Relaxed structures: P-6m2 NbN(10-10) on Fm-3m TaC(100)

5 cells of NbN(10-10) on 4 of TaC(100), with [2-423] along [011]; the film is strained by −1.9% and −4.4% in the plane and +1.8% along its normal. The learned potential PET-MAD placed the film on the substrate, for up to three pairs of terminations. DFT then relaxed up to 6 Å on each side of the interface, with the rest of the substrate held and the rest of the film rigid, and the same atoms of each slab alone.

The strained slab of P-6m2 NbN(10-10) alone (25 N and 25 Nb atoms), relaxed in r2SCAN+rVV10:
50
Lattice="6.3008 0 0 0 6.3008 0 0 0 25.6" pbc="T T F"
N 4.41 0.62 7.237
N 0.63 1.88 7.237
N 3.15 3.14 7.237
N 5.67 4.401 7.237
N 1.89 5.661 7.237
Nb 2.52 1.251 7.879
Nb 5.04 2.511 7.879
Nb 1.26 3.771 7.879
Nb 3.78 5.031 7.879
Nb 0 6.291 7.879
N 5.67 1.251 9.644
N 1.889 2.511 9.644
N 4.41 3.771 9.644
N 0.629 5.031 9.644
N 3.149 6.291 9.644
Nb 1.259 0.621 10.523
Nb 3.78 1.881 10.523
Nb 6.3 3.141 10.523
Nb 2.52 4.401 10.523
Nb 5.04 5.661 10.523
N 4.411 0.621 12.252
N 0.63 1.881 12.252
N 3.151 3.141 12.252
N 5.671 4.402 12.252
N 1.891 5.662 12.252
Nb 2.518 1.25 13.136
Nb 5.038 2.511 13.136
Nb 1.258 3.771 13.136
Nb 3.778 5.031 13.136
Nb 6.298 6.291 13.136
N 5.666 1.249 14.856
N 1.886 2.51 14.856
N 4.406 3.77 14.856
N 0.626 5.03 14.856
N 3.146 6.29 14.856
Nb 1.256 0.619 15.741
Nb 3.776 1.88 15.741
Nb 6.297 3.14 15.741
Nb 2.516 4.4 15.741
Nb 5.036 5.66 15.741
N 4.406 0.62 17.428
N 0.626 1.88 17.428
N 3.146 3.14 17.428
N 5.666 4.4 17.428
N 1.886 5.66 17.428
Nb 2.518 1.252 18.343
Nb 5.038 2.512 18.343
Nb 1.257 3.773 18.343
Nb 3.778 5.033 18.343
Nb 6.298 6.293 18.343
